Relaxed structures: Fm-3m SrF2(111) on P21/m ZrS3(001)

5 cells of SrF2(111) on 4 of ZrS3(001), with [1-21] along [010]; the film is strained by +2.9% and +0.8% in the plane and −1.5% along its normal. The learned potential PET-MAD placed the film on the substrate, for up to three pairs of terminations. DFT then relaxed up to 6 Å on each side of the interface, with the rest of the substrate held and the rest of the film rigid, and the same atoms of each slab alone.

The interface (60 F, 72 S, 30 Sr and 24 Zr atoms), relaxed in r2SCAN+rVV10:
186
Lattice="-7.2734 0 0 -3.6367 -10.2858 0 0 0 57.6" pbc="T T F"
S -10.007 -8.307 6.645
S -6.37 -8.307 6.645
S -6.364 -5.229 6.639
S -2.727 -5.229 6.639
S -6.37 -3.164 6.645
S -2.734 -3.164 6.645
S -6.364 -0.086 6.639
S -2.727 -0.086 6.639
Zr -8.184 -9.339 8.214
Zr -4.548 -9.339 8.214
Zr -8.184 -4.196 8.214
Zr -4.548 -4.196 8.214
S -8.183 -6.767 9.127
S -4.546 -6.767 9.127
S -4.546 -1.624 9.127
S -0.909 -1.624 9.127
S -10.002 -9.344 10.078
S -6.365 -9.344 10.078
S -6.365 -4.201 10.078
S -2.728 -4.201 10.078
Zr -6.364 -6.771 10.99
Zr -2.728 -6.771 10.99
Zr -6.364 -1.628 10.99
Zr -2.728 -1.628 10.99
S -8.183 -7.812 12.55
S -4.546 -7.812 12.55
S -8.183 -2.669 12.55
S -4.546 -2.669 12.55
S -8.183 -5.748 12.569
S -4.546 -5.748 12.569
S -4.546 -0.605 12.569
S -0.909 -0.605 12.569
S -10.001 -9.2 15.589
S -6.364 -9.2 15.589
S -6.364 -7.137 15.609
S -2.728 -7.137 15.609
S -6.364 -4.057 15.589
S -2.728 -4.057 15.589
S -6.364 -1.994 15.609
S -2.728 -1.994 15.609
Zr -8.183 -8.178 17.169
Zr -4.546 -8.178 17.169
Zr -8.183 -3.035 17.169
Zr -4.546 -3.035 17.169
S -8.183 -5.605 18.066
S -4.546 -5.605 18.066
S -4.546 -0.462 18.066
S -0.909 -0.462 18.066
S -10.001 -8.178 19.039
S -6.364 -8.178 19.039
S -6.364 -3.035 19.039
S -2.728 -3.035 19.039
Zr -6.364 -5.605 19.936
Zr -2.728 -5.605 19.936
Zr -6.364 -0.462 19.936
Zr -2.728 -0.462 19.936
S -8.183 -9.726 21.516
S -4.546 -9.726 21.516
S -8.183 -6.646 21.496
S -4.546 -6.646 21.496
S -8.183 -4.583 21.516
S -4.546 -4.583 21.516
S -4.546 -1.503 21.496
S -0.909 -1.503 21.496
S -10.001 -8.034 24.536
S -6.364 -8.034 24.536
S -6.364 -2.892 24.536
S -2.728 -2.892 24.536
S -6.364 -5.971 24.556
S -2.728 -5.971 24.556
S -6.364 -0.828 24.556
S -2.728 -0.828 24.556
Zr -8.183 -7.012 26.115
Zr -4.546 -7.012 26.115
Zr -4.546 -1.869 26.115
Zr -0.909 -1.869 26.115
S -8.18 -9.58 27.015
S -4.543 -9.585 27.015
S -8.181 -4.44 27.017
S -4.541 -4.44 27.017
S -6.363 -7.009 27.986
S -2.726 -7.014 27.986
S -6.363 -1.872 27.986
S -2.726 -1.867 27.986
Zr -9.996 -9.596 28.884
Zr -6.359 -9.569 28.884
Zr -6.36 -4.441 28.886
Zr -2.722 -4.439 28.887
S -4.518 -8.541 30.44
S -4.517 -0.34 30.439
S -8.201 -8.556 30.463
S -8.173 -5.476 30.452
S -4.545 -5.474 30.458
S -8.17 -3.404 30.451
S -4.547 -3.407 30.459
S -0.928 -0.324 30.462
F -2.665 -6.533 33.047
F -6.3 -4.471 33.044
F -2.665 -2.411 33.049
F -6.303 -8.602 33.057
F -6.303 -0.343 33.058
Sr -8.726 -8.578 33.808
Sr -5.083 -6.535 33.784
Sr -8.722 -4.472 33.798
Sr -5.083 -2.408 33.786
Sr -1.452 -0.365 33.808
F -3.871 -8.585 34.608
F -7.501 -6.526 34.602
F -3.868 -4.472 34.595
F -7.501 -2.418 34.603
F -3.871 -0.357 34.609
F -5.096 -6.527 36.248
F -5.096 -2.416 36.249
F -8.733 -8.583 36.261
F -8.733 -4.472 36.252
F -1.459 -0.36 36.262
Sr -3.879 -8.584 37.057
Sr -7.512 -6.528 37.056
Sr -3.878 -4.472 37.052
Sr -7.512 -2.415 37.056
Sr -3.879 -0.359 37.058
F -6.296 -8.586 37.858
F -2.66 -6.529 37.858
F -6.296 -4.472 37.858
F -2.66 -2.414 37.858
F -6.296 -0.357 37.858
F -3.885 -8.585 39.538
F -7.521 -6.528 39.538
F -3.885 -4.471 39.538
F -7.521 -2.414 39.538
F -3.885 -0.357 39.538
Sr -6.302 -8.585 40.34
Sr -2.666 -6.528 40.34
Sr -6.302 -4.471 40.34
Sr -2.666 -2.414 40.34
Sr -6.302 -0.357 40.34
F -8.721 -8.586 41.141
F -5.084 -6.529 41.141
F -8.721 -4.472 41.141
F -5.084 -2.414 41.141
F -1.447 -0.357 41.141
F -6.309 -8.585 42.821
F -2.672 -6.528 42.821
F -6.309 -4.471 42.821
F -2.672 -2.414 42.821
F -6.309 -0.357 42.821
Sr -8.727 -8.585 43.622
Sr -5.09 -6.528 43.622
Sr -8.727 -4.471 43.622
Sr -5.09 -2.414 43.622
Sr -1.453 -0.357 43.622
F -3.872 -8.586 44.423
F -7.508 -6.529 44.423
F -3.872 -4.472 44.423
F -7.508 -2.414 44.423
F -3.872 -0.357 44.423
F -8.733 -8.585 46.104
F -5.097 -6.528 46.104
F -8.733 -4.471 46.104
F -5.097 -2.414 46.104
F -1.46 -0.357 46.104
Sr -3.883 -8.585 46.908
Sr -7.519 -6.528 46.908
Sr -3.883 -4.471 46.908
Sr -7.519 -2.414 46.908
Sr -3.883 -0.356 46.908
F -6.296 -8.585 47.716
F -2.659 -6.527 47.716
F -6.296 -4.47 47.716
F -2.659 -2.413 47.716
F -6.296 -0.356 47.716
F -3.89 -8.585 49.367
F -7.526 -6.528 49.367
F -3.89 -4.471 49.367
F -7.526 -2.413 49.367
F -3.89 -0.356 49.367
Sr -6.308 -8.585 50.172
Sr -2.672 -6.528 50.172
Sr -6.308 -4.471 50.172
Sr -2.672 -2.414 50.172
Sr -6.308 -0.357 50.172
F -8.732 -8.583 50.947
F -5.096 -6.526 50.947
F -8.732 -4.468 50.947
F -5.096 -2.411 50.947
F -1.459 -0.354 50.947

The strained slab of Fm-3m SrF2(111) alone (60 F and 30 Sr atoms), relaxed in r2SCAN+rVV10:
90
Lattice="-7.2734 0 0 -3.6367 -10.2858 0 0 0 32" pbc="T T F"
F -6.283 -8.589 7.032
F -2.647 -6.532 7.033
F -6.281 -4.473 7.034
F -2.647 -2.416 7.032
F -6.282 -0.359 7.034
Sr -8.71 -8.586 7.809
Sr -5.072 -6.529 7.809
Sr -8.71 -4.472 7.81
Sr -5.073 -2.415 7.809
Sr -1.437 -0.358 7.81
F -3.853 -8.586 8.616
F -7.491 -6.529 8.615
F -3.853 -4.474 8.616
F -7.49 -2.417 8.615
F -3.853 -0.358 8.616
F -8.723 -8.585 10.265
F -5.086 -6.529 10.265
F -8.722 -4.471 10.265
F -5.086 -2.414 10.265
F -1.448 -0.357 10.265
Sr -3.868 -8.585 11.075
Sr -7.504 -6.529 11.075
Sr -3.869 -4.471 11.075
Sr -7.505 -2.414 11.075
Sr -3.869 -0.357 11.075
F -6.286 -8.585 11.879
F -2.649 -6.528 11.879
F -6.286 -4.471 11.879
F -2.649 -2.413 11.879
F -6.286 -0.356 11.879
F -3.874 -8.584 13.56
F -7.511 -6.527 13.56
F -3.874 -4.47 13.56
F -7.511 -2.413 13.56
F -3.874 -0.355 13.56
Sr -6.292 -8.584 14.361
Sr -2.655 -6.527 14.361
Sr -6.292 -4.47 14.361
Sr -2.655 -2.413 14.361
Sr -6.292 -0.356 14.361
F -8.71 -8.585 15.162
F -5.074 -6.528 15.162
F -8.71 -4.471 15.162
F -5.074 -2.413 15.162
F -1.437 -0.356 15.162
F -6.299 -8.584 16.842
F -2.662 -6.527 16.842
F -6.299 -4.47 16.842
F -2.662 -2.413 16.842
F -6.299 -0.355 16.842
Sr -8.717 -8.584 17.644
Sr -5.08 -6.527 17.644
Sr -8.717 -4.47 17.644
Sr -5.08 -2.413 17.644
Sr -1.443 -0.356 17.644
F -3.862 -8.585 18.445
F -7.498 -6.528 18.445
F -3.862 -4.471 18.445
F -7.498 -2.413 18.445
F -3.862 -0.356 18.445
F -8.723 -8.584 20.125
F -5.087 -6.527 20.125
F -8.723 -4.47 20.125
F -5.087 -2.413 20.125
F -1.45 -0.355 20.125
Sr -3.872 -8.584 20.929
Sr -7.509 -6.527 20.929
Sr -3.872 -4.47 20.929
Sr -7.509 -2.413 20.929
Sr -3.872 -0.355 20.929
F -6.286 -8.584 21.737
F -2.649 -6.527 21.737
F -6.286 -4.469 21.737
F -2.649 -2.412 21.737
F -6.286 -0.355 21.737
F -3.879 -8.584 23.389
F -7.516 -6.527 23.389
F -3.879 -4.47 23.389
F -7.516 -2.413 23.389
F -3.879 -0.355 23.389
Sr -6.298 -8.585 24.193
Sr -2.661 -6.527 24.193
Sr -6.298 -4.47 24.193
Sr -2.661 -2.413 24.193
Sr -6.298 -0.356 24.193
F -8.722 -8.582 24.968
F -5.086 -6.525 24.968
F -8.722 -4.468 24.968
F -5.086 -2.41 24.968
F -1.449 -0.353 24.968
